Relaxed point defects in AlGaN2 (Pna21)

Each is one defect in a periodic cell, named by the atoms that it adds and removes. Nearby atoms may have rearranged, and its site needn't be the most stable one. Unless it was free, the lattice is the bulk crystal's, which may come from another functional.

One interstitial H atom (Al16Ga16HN32, net moment 1 μB), relaxed in r2SCAN with the lattice free:
65
Lattice="-5.447 -6.2863 -5.1001 -5.4494 6.2891 -5.101 5.4473 6.287 -5.1013" pbc="T T T"
Ga -3.187 3.933 -12.741
Ga -5.913 5.506 -12.738
Al -3.175 7.075 -12.743
N -5.872 2.395 -10.844
N -3.212 3.967 -10.78
N -5.938 5.47 -10.775
N -3.158 7.043 -10.849
Ga -4.982 0.79 -10.194
Ga -7.705 2.352 -10.191
Ga -2.256 2.369 -10.194
Al -5.005 3.935 -10.191
Al -2.286 5.504 -10.197
Ga -2.26 8.643 -10.194
N -7.751 -0.748 -8.302
N -2.296 -0.749 -8.301
N -5.018 3.897 -8.295
N 0.421 3.884 -8.279
N -2.297 5.538 -8.3
N 0.424 10.188 -8.296
N -4.967 0.824 -8.234
N 0.48 0.821 -8.227
N -7.69 2.324 -8.228
N -2.241 2.328 -8.236
N 0.475 7.125 -8.211
N -2.242 8.61 -8.236
Ga -3.183 -2.36 -7.659
Ga -5.914 -0.781 -7.655
Al -3.17 0.792 -7.656
Al -0.454 2.348 -7.637
Al -5.893 2.359 -7.642
Ga -3.182 3.929 -7.641
Ga 2.268 3.922 -7.628
Ga -5.891 5.506 -7.632
Ga -0.466 5.506 -7.632
Al -3.17 7.078 -7.644
Al 2.28 7.082 -7.634
Al -0.454 8.657 -7.638
N -3.135 0.776 -5.769
N -5.866 -3.884 -5.744
N -3.187 -2.349 -5.707
N -5.955 -0.818 -5.704
N -5.871 2.393 -5.747
N -0.425 2.393 -5.744
N -3.205 3.968 -5.68
N 2.248 3.965 -5.673
N -5.923 5.471 -5.674
N -0.481 5.469 -5.675
N -3.15 7.038 -5.749
N 2.303 7.043 -5.743
Ga -4.983 -5.494 -5.088
Al -4.987 -2.336 -5.092
Al -2.294 -0.785 -5.094
Ga -4.98 0.779 -5.095
Ga 0.457 0.785 -5.088
Ga -2.259 2.368 -5.09
Al -4.998 3.932 -5.09
Al 0.45 3.931 -5.095
Al -2.279 5.503 -5.094
Al 3.178 5.503 -5.094
H -4.064 -0.811 -4.283
N -2.278 -0.75 -3.177
N 0.426 3.898 -3.203
N 0.485 0.826 -3.126
N -2.241 2.327 -3.126
Al -0.444 2.362 -2.539
